Relaxed structures from a DFT study of an O vacancy near the interface of SiO2 on Si(111)

They can include metastable forms and reference structures, such as a clean host or a free molecule. Learned potentials proposed many of the starting structures, and made any amorphous part.

A periodic cell (H12O169Si364, charge +2), relaxed in HSE06:
545
Lattice="11.5491 13.3358 0 -11.5491 13.3358 0 -0.2515 0.7446 30.4363" pbc="T T T"
Si -2.009 3.605 0.56
Si 7.586 13.529 0.648
Si -3.97 13.576 0.572
Si -1.999 16.935 0.626
Si -0.105 0.279 0.719
Si 1.978 3.451 0.683
Si -1.969 10.235 0.724
Si -5.959 10.32 0.728
Si 1.839 10.261 0.75
Si 5.585 10.302 0.704
Si -0.114 13.585 0.739
Si -7.767 13.734 0.72
Si 0.051 20.235 0.73
Si -2.016 23.543 0.66
Si 1.85 23.611 0.728
Si 0.023 6.87 0.758
Si 3.77 6.924 0.772
Si 3.775 13.712 0.819
Si 1.946 16.768 0.775
Si -5.86 16.943 0.819
Si 5.671 16.925 0.836
Si 3.76 20.272 0.757
Si -3.932 6.836 0.865
Si -3.921 20.218 0.897
Si -0.071 2.511 1.424
Si -3.97 9.15 1.374
Si 7.565 9.172 1.436
Si 9.531 12.446 1.431
Si -9.686 12.524 1.423
Si -2.049 12.472 1.446
Si -3.907 15.796 1.421
Si 7.645 15.786 1.402
Si 1.907 5.703 1.486
Si -1.943 5.783 1.501
Si -0.059 9.113 1.517
Si -5.877 12.534 1.468
Si 1.85 12.502 1.471
Si 5.666 12.498 1.511
Si -0.086 15.815 1.482
Si 1.906 19.044 1.491
Si -1.923 19.144 1.481
Si -0.069 22.474 1.47
Si -7.81 9.149 1.558
Si 3.739 9.142 1.551
Si 5.661 19.143 1.594
Si -5.869 19.151 1.6
Si -7.721 15.833 1.714
Si 3.823 15.828 1.774
Si -0.07 2.499 3.805
Si -3.941 9.15 3.769
Si 7.606 9.16 3.812
Si -9.694 12.501 3.798
Si -5.858 12.507 3.833
Si -2.026 12.483 3.812
Si 1.844 12.49 3.836
Si 9.542 12.469 3.799
Si -3.907 15.804 3.804
Si -0.08 15.82 3.85
Si 7.644 15.799 3.788
Si -1.957 19.138 3.84
Si -0.079 22.479 3.826
Si -1.968 5.792 3.852
Si 1.874 5.765 3.85
Si -7.781 9.15 3.892
Si -0.075 9.128 3.86
Si 3.768 9.145 3.89
Si 5.684 12.485 3.865
Si 1.875 19.107 3.854
Si -5.859 19.151 3.927
Si 5.684 19.152 3.922
Si -7.76 15.821 4.012
Si 3.79 15.82 4.06
Si -3.911 4.687 4.605
Si -2.02 8.032 4.602
Si 1.849 8.004 4.624
Si -5.841 8.052 4.645
Si -7.782 11.39 4.623
Si -3.939 11.363 4.595
Si -0.089 11.372 4.597
Si 3.759 11.377 4.65
Si 7.622 11.372 4.617
Si -9.721 14.701 4.645
Si -1.999 14.697 4.621
Si 9.563 14.697 4.588
Si -3.899 18.033 4.602
Si 1.841 21.349 4.613
Si -2.009 21.376 4.601
Si -0.071 24.712 4.585
Si -0.057 4.692 4.651
Si 3.781 4.711 4.72
Si 5.704 8.05 4.655
Si -5.813 14.702 4.665
Si 1.828 14.693 4.674
Si 5.744 14.693 4.674
Si -0.055 18.031 4.652
Si 3.78 18.054 4.735
Si -0.075 24.714 6.947
Si -3.911 4.701 6.962
Si -0.064 4.703 6.997
Si 3.78 4.712 7.046
Si -2.009 8.036 6.97
Si 1.851 8.024 6.975
Si -5.837 8.052 6.997
Si 5.709 8.051 7.004
Si -7.776 11.385 6.983
Si -3.925 11.366 6.958
Si -0.086 11.375 6.957
Si 3.767 11.378 7.004
Si 7.631 11.371 6.974
Si -9.714 14.7 7.002
Si -5.825 14.702 7.007
Si -1.999 14.704 6.98
Si 1.835 14.696 7.024
Si 5.728 14.695 7.017
Si 9.557 14.704 6.956
Si -3.903 18.045 6.96
Si -0.061 18.042 6.999
Si -1.999 21.378 6.97
Si 1.849 21.365 6.966
Si 3.784 18.051 7.058
Si -1.994 3.591 7.749
Si 1.831 10.252 7.744
Si 1.841 23.593 7.732
Si -0.088 0.25 7.773
Si 1.851 3.59 7.783
Si -3.923 6.92 7.772
Si -0.075 6.932 7.76
Si 3.781 6.94 7.781
Si -5.847 10.276 7.768
Si -2 10.261 7.753
Si 5.705 10.276 7.774
Si -7.77 13.605 7.775
Si -3.911 13.579 7.767
Si -0.092 13.582 7.784
Si 3.781 13.601 7.79
Si 7.649 13.584 7.772
Si -5.82 16.935 7.752
Si -1.991 16.932 7.753
Si 1.854 16.927 7.787
Si 5.728 16.927 7.769
Si -3.917 20.266 7.769
Si -0.07 20.271 7.763
Si 3.78 20.282 7.778
Si -1.989 23.603 7.755
Si -1.993 3.603 10.099
Si 1.854 3.599 10.127
Si -3.922 6.926 10.136
Si -0.063 6.938 10.117
Si 3.782 6.937 10.124
Si -5.842 10.278 10.124
Si -1.995 10.269 10.117
Si 1.825 10.251 10.098
Si 5.707 10.278 10.128
Si -7.77 13.61 10.137
Si -3.919 13.585 10.116
Si -0.094 13.588 10.138
Si 7.637 13.587 10.121
Si 11.457 13.589 10.132
Si -5.813 16.941 10.093
Si -1.989 16.945 10.1
Si 1.86 16.936 10.128
Si 5.736 16.929 10.113
Si -3.917 20.275 10.133
Si -0.057 20.277 10.12
Si 3.783 20.274 10.122
Si -1.986 23.612 10.119
Si 1.836 23.589 10.087
Si 3.779 13.606 10.153
Si -0.082 2.488 10.879
Si -1.978 5.828 10.892
Si 1.863 5.821 10.907
Si -0.09 9.147 10.936
Si -7.779 9.167 10.867
Si -3.912 9.16 10.896
Si 3.765 9.167 10.867
Si -9.703 12.468 10.868
Si -5.845 12.495 10.926
Si -2.018 12.481 10.94
Si 1.84 12.467 10.881
Si 5.711 12.493 10.928
Si 9.536 12.486 10.95
Si -3.899 15.811 10.87
Si -0.076 15.828 10.874
Si 7.657 15.804 10.895
Si -7.742 15.859 10.872
Si 3.804 15.853 10.893
Si -5.848 19.15 10.899
Si 5.694 19.142 10.908
Si -1.978 19.172 10.886
Si 1.867 19.156 10.91
Si -3.907 22.509 10.902
Si -0.078 22.49 10.929
Si -0.074 2.496 13.22
Si -1.958 5.836 13.243
Si 3.756 9.171 13.204
Si -9.708 12.458 13.212
Si 1.828 12.457 13.226
Si -3.884 15.814 13.213
Si -0.064 15.839 13.212
Si 7.675 15.801 13.244
Si -7.725 15.893 13.215
Si 3.819 15.883 13.239
Si -1.961 19.185 13.234
Si 3.766 22.503 13.204
Si 1.876 5.826 13.266
Si -0.106 9.143 13.312
Si -3.907 9.16 13.251
Si -5.851 12.505 13.291
Si -2.042 12.494 13.307
Si 5.703 12.501 13.291
Si 9.511 12.5 13.321
Si -5.853 19.146 13.255
Si 5.686 19.131 13.266
Si 1.88 19.156 13.269
Si -3.903 22.52 13.259
Si -0.088 22.489 13.303
Si -9.652 14.721 13.819
Si -3.882 4.703 13.928
Si -5.853 8.048 13.923
Si 5.697 8.065 13.912
Si 1.891 14.716 13.855
Si -3.88 18.044 13.925
Si -0.04 4.705 14.036
Si 1.862 8.047 14.033
Si -7.782 11.367 14.026
Si 3.765 11.373 14.017
Si 5.723 14.749 14.022
Si -5.827 14.764 14.011
Si -0.051 18.051 14.026
Si 1.871 21.379 14.024
Si -0.105 24.73 14.046
Si -2.035 8.023 14.135
Si -3.96 11.354 14.123
Si -0.121 11.382 14.056
Si -1.961 14.741 14.057
Si 9.597 14.728 14.121
Si -2.021 21.377 14.113
Si 7.593 11.372 14.159
Si -7.771 18.079 14.155
Si 3.768 18.068 14.186
Si -9.587 14.707 16.1
Si 1.936 14.694 16.144
Si -5.855 8.046 16.235
Si 5.695 8.073 16.222
Si -3.844 18.034 16.24
Si 7.69 18.004 16.239
Si -0.001 4.706 16.391
Si 1.868 8.053 16.383
Si -7.813 11.355 16.38
Si -0.186 11.378 16.414
Si 3.725 11.366 16.364
Si -5.808 14.795 16.358
Si -1.918 14.773 16.429
Si 5.728 14.76 16.364
Si -0.02 18.067 16.379
Si 1.895 21.383 16.372
Si -0.151 24.737 16.4
Si -2.076 7.963 16.539
Si -4.008 11.327 16.518
Si 9.652 14.746 16.519
Si -2.045 21.351 16.508
Si 7.542 11.359 16.571
Si -7.763 18.099 16.592
Si 3.763 18.072 16.635
Si -7.718 13.609 17.004
Si -3.892 13.637 17.026
Si 3.811 13.6 17.044
Si -4.104 6.8 17.146
Si 1.753 10.288 17.084
Si -11.405 13.64 17.087
Si 0.063 13.636 17.051
Si 7.64 13.662 17.146
Si -4.059 20.196 17.09
Si 1.757 23.607 17.083
Si 1.868 3.459 17.154
Si -1.934 3.685 17.22
Si -0.039 6.931 17.168
Si -5.982 10.16 17.241
Si 5.554 10.181 17.243
Si 1.8 16.794 17.179
Si -5.735 17.043 17.167
Si -1.937 17.027 17.227
Si 5.799 16.989 17.154
Si -0.028 20.299 17.154
Si 3.852 7.079 17.253
Si -2.082 10.197 17.293
Si 3.857 20.395 17.282
Si -2.047 23.579 17.277
H 3.75 13.635 18.525
H -7.781 13.656 18.485
O -4.672 6.49 18.691
O 1.607 10.308 18.717
O -10.826 13.765 18.659
O -3.979 13.812 18.658
O 0.447 13.815 18.66
O -4.552 19.924 18.666
O 1.557 23.564 18.715
O 1.705 2.959 18.75
O 7.47 13.879 18.769
O 1.463 16.334 18.755
O 6.131 17.229 18.763
O -5.442 17.356 18.788
O -1.849 3.922 18.859
O 4.127 7.467 18.861
O -6.252 9.852 18.867
O 5.236 9.876 18.859
O -1.854 17.22 18.884
O 4.12 20.807 18.887
O -1.977 23.465 18.933
O -2.103 10.079 18.954
Si 0.169 6.817 19.495
Si 0.229 20.115 19.469
Si -10.172 14.937 19.559
Si 1.116 14.976 19.567
Si 6.535 18.535 19.637
Si -4.938 18.664 19.609
Si -6.984 8.742 19.82
Si 4.519 8.75 19.8
H 1.269 19.106 19.787
H 1.222 5.843 19.869
O -1.276 6.253 20.066
O 0.595 8.277 20.118
Si 1.595 9.562 20.136
Si -3.623 13.308 20.105
O -1.207 19.555 20.056
Si -2.058 4.826 20.19
Si 8.063 13.435 20.18
Si -2.02 18.154 20.201
O 0.739 21.501 20.23
Si 1.639 22.875 20.153
O -3.685 11.717 20.256
O 8.067 11.829 20.265
O 2.445 14.435 20.312
Si -2.708 10.427 20.403
O 9.563 13.999 20.35
O -8.798 14.46 20.373
Si -2.623 23.809 20.367
O -3.642 4.959 20.453
O 3.13 9.204 20.49
O -3.601 18.354 20.46
O 3.187 22.59 20.497
O -2.196 13.842 20.573
O 0.031 15.236 20.747
O 5.28 18.731 20.659
O -6.134 19.018 20.659
O 0.319 1.853 20.752
O -3.613 22.653 20.891
O -4.78 13.993 21.021
O -6.022 8.476 21.12
O 5.511 8.494 21.086
O -3.588 9.26 21.075
O 1.092 10.639 21.222
O 1.127 23.935 21.244
O 7.166 14.05 21.339
O -1.528 10.736 21.438
Si 10.729 14.252 21.424
O -1.485 4.083 21.487
Si -0.954 14.211 21.51
O -1.477 23.943 21.478
O 4.666 14.808 21.593
O -1.497 17.455 21.556
Si 3.068 14.816 21.743
Si 6.722 9.166 21.933
Si -8.571 14.805 21.911
O -0.179 26.181 21.858
Si -0.138 11.264 22.031
O -0.18 12.882 21.956
H 1.261 20.608 21.981
Si -0.115 24.58 22.029
Si -4.864 9.132 22.057
O 2.506 16.278 22.194
Si -6.388 18.955 22.234
O -9.068 16.284 22.253
Si 5.133 18.842 22.266
Si 5.975 14.275 22.366
O -6.923 14.92 22.406
Si -5.335 14.24 22.453
O 1.429 6.78 22.606
O 6.319 10.544 22.648
O -5.314 10.581 22.65
O 10.215 15.108 22.703
O -6.735 17.439 22.659
O 6.573 19.41 22.698
O 1.225 19.986 22.712
O 3.988 6.55 22.845
O -1.521 15.089 22.766
O 3.879 19.769 22.751
Si -1.19 3.38 22.886
H 0.579 7.069 22.938
O 2.607 13.77 22.895
Si -1.192 16.665 22.898
O -9.131 13.734 22.954
O 5.036 17.424 23.037
O -4.963 19.139 22.979
O 5.598 12.932 23.14
O -4.832 15.58 23.239
O -4.315 21.603 23.207
O 0.285 3.795 23.358
O -4.466 8.378 23.448
O -5.44 13.017 23.405
O 6.49 15.326 23.463
Si -6.317 16.192 23.492
O 0.268 16.916 23.461
Si 1.804 3.487 23.636
O -0.008 10.792 23.557
Si 1.866 16.733 23.614
Si 2.508 19.645 23.63
O 0.033 24.218 23.578
Si 2.578 6.362 23.657
Si 6.03 11.572 23.852
Si -4.576 6.873 24.026
Si -5.406 11.502 23.958
Si -4.534 20.263 24.024
O -2.083 3.909 24.089
O 2.541 4.812 24.118
O -2.169 17.279 24.102
O 2.419 18.125 24.143
Si 5.869 16.624 24.165
Si 2.202 14.016 24.448
Si -9.508 14.058 24.52
O -3.181 6.296 24.638
O 0.689 13.537 24.682
O -10.997 13.57 24.736
O 2.2 15.606 24.714
O -9.491 15.659 24.725
O -3.13 19.695 24.727
O 4.8 11.099 24.77
O -6.763 11.286 24.776
O 7.302 11.782 24.841
O 2.292 10.853 24.936
H -1.734 13.016 24.941
O 7.071 17.428 24.85
Si 0.718 10.536 24.966
O -4.147 11.489 24.964
H 9.7 13.017 25.006
O -6.781 16.074 24.997
O 2.383 20.489 25.015
Si 0.711 23.927 25
O 2.285 24.273 25.018
Si -3.023 4.728 25.08
O 2.39 7.133 25.058
O 5.751 19.98 25.08
Si -2.492 18.34 25.186
O -5.657 20.317 25.173
O 0.596 8.981 25.328
O 0.592 22.364 25.297
O 3.247 13.236 25.397
O -8.385 13.35 25.433
O 4.874 16.241 25.373
Si 3.524 11.65 25.588
Si -8.042 11.771 25.63
Si -0.468 12.985 25.669
Si -0.588 26.328 25.735
Si 1.47 7.902 26.142
O 0.008 11.482 26.063
Si 1.458 21.262 26.086
O -0.046 24.837 26.098
Si 7.505 11.984 26.44
O -5.824 17.943 26.42
Si -3.952 11.901 26.523
O -2.516 4.61 26.606
Si -6.563 16.503 26.579
Si -5.808 19.555 26.606
O -2.241 18.042 26.682
Si 5.693 19.613 26.663
O -3.939 13.497 26.79
O 7.488 13.542 26.84
O 8.907 11.295 26.883
Si 5.023 16.605 26.941
O 0.307 20.445 26.925
O 0.346 7.079 26.983
O -2.55 11.267 26.986
O -0.592 13.892 26.987
O 10.895 13.919 27.036
O 5.736 18.053 27.062
O -4.535 7.014 27.183
O 2.499 8.502 27.231
O 3.75 11.38 27.168
O -7.757 11.541 27.198
O 2.419 21.912 27.214
O 6.343 11.249 27.251
O -5.64 15.398 27.273
O -4.432 19.904 27.337
O 4.329 20.15 27.298
O 4.415 6.677 27.359
O -5.162 11.292 27.362
O -7.909 16.605 27.437
O -3.15 15.85 27.633
O 3.587 16.658 27.646
O 5.88 15.462 27.674
O -0.649 3.138 27.776
O -0.89 9.314 27.843
Si -4.275 14.712 27.801
O 8.449 15.732 27.839
O -0.608 16.385 27.837
O -0.957 22.668 27.782
Si -2.164 3.691 27.897
O 4.932 9.155 27.941
O -10 15.131 27.876
O -3.532 22.416 27.885
Si 3.804 8.014 28.047
O -6.699 9.26 27.956
Si 5.014 10.769 27.986
Si -6.542 10.856 28.032
Si 7.254 14.684 27.959
O 1.583 15.035 27.957
Si -2.08 16.982 27.968
Si 3.732 21.441 28.033
Si -2.33 23.51 28.005
Si -0.047 1.662 28.057
O -2.089 7.005 28.082
Si -0.644 7.722 28.103
Si -0.004 14.894 28.087
Si -0.625 21.104 28.093
Si -2.201 10.213 28.154
O -2.042 20.323 28.176
Si -3.579 7.591 28.31
O -3.46 9.2 28.269
Si -3.565 20.855 28.287
Si -8.84 15.976 28.62
Si 2.674 15.935 28.744
O -2.332 4.419 29.334
O -4.343 14.258 29.342
O 7.237 14.068 29.445
O -2.322 17.685 29.381
O -2.294 24.229 29.443
O -0.422 1.11 29.515
O 2.057 3.84 29.512
O -2.05 11.043 29.518
O 5.063 11.232 29.519
O -0.459 14.352 29.526
O -8.01 14.928 29.546
O 0.067 20.957 29.53
O -0.002 7.533 29.56
O 3.448 7.679 29.562
O -6.526 11.313 29.56
O 1.933 17.093 29.617
O 3.397 21.08 29.553
O -4.258 7.197 29.7
H 1.608 10.969 29.695
O 3.518 14.893 29.655
O -4.252 20.712 29.711
H 1.638 24.301 29.674
H -6.235 17.705 29.765
H 5.251 17.688 29.793
